Relaxed surfaces of Gd3ZnO (Pm-3m)

Miller indices refer to the conventional cell with roughly a = 4.8 Å. A slab's termination, or an adsorbate's site, needn't be the most stable one. Unless it was free, the lattice is the bulk crystal's, which may come from another functional.

A (100) slab with H added as an adsorbate (Gd12HO4Zn4, net moment 1.9 μB), relaxed in RPBE with the first 10 atoms held:
21
Lattice="4.8492 4.8492 0 -4.8492 4.8492 0 0 0 22.6806" pbc="T T F"
Gd -2.425 2.425 6.439
Gd 2.425 2.425 6.439
Zn 0 0 6.943
Zn 0 4.849 6.943
O -2.425 2.425 8.863
Gd 0 2.425 8.877
O 2.425 2.425 8.863
Gd -2.425 4.849 8.877
Gd 2.425 4.849 8.877
Gd 0 7.274 8.877
Zn 0 4.832 11.235
Zn 0 9.652 11.212
Gd -2.391 7.289 11.369
Gd 2.391 7.289 11.369
O -2.401 7.213 13.71
O 2.401 7.213 13.71
Gd 0 1.769 13.804
Gd -1.761 4.837 13.879
Gd 1.761 4.837 13.879
Gd 0 7.874 13.909
H 0 3.767 14.923

A (100) slab with OH added as an adsorbate (Gd12HO5Zn4, net moment 1.9 μB), relaxed in RPBE with the first 10 atoms held:
22
Lattice="4.8492 4.8492 0 -4.8492 4.8492 0 0 0 22.6806" pbc="T T F"
Gd -2.425 2.425 6.439
Gd 2.425 2.425 6.439
Zn 0 0 6.943
Zn 0 4.849 6.943
O -2.425 2.425 8.863
Gd 0 2.425 8.877
O 2.425 2.425 8.863
Gd -2.425 4.849 8.877
Gd 2.425 4.849 8.877
Gd 0 7.274 8.877
Zn 0.001 4.864 11.197
Zn -0.004 0.014 11.26
Gd -2.372 7.286 11.366
Gd 2.366 7.293 11.366
O -2.442 7.231 13.688
O 2.435 7.228 13.687
Gd -0.003 3.086 13.767
Gd -3.081 4.909 13.923
Gd 3.075 4.905 13.915
Gd 0 6.669 13.939
O -0.004 8.645 15.249
H -0.005 8.71 16.219
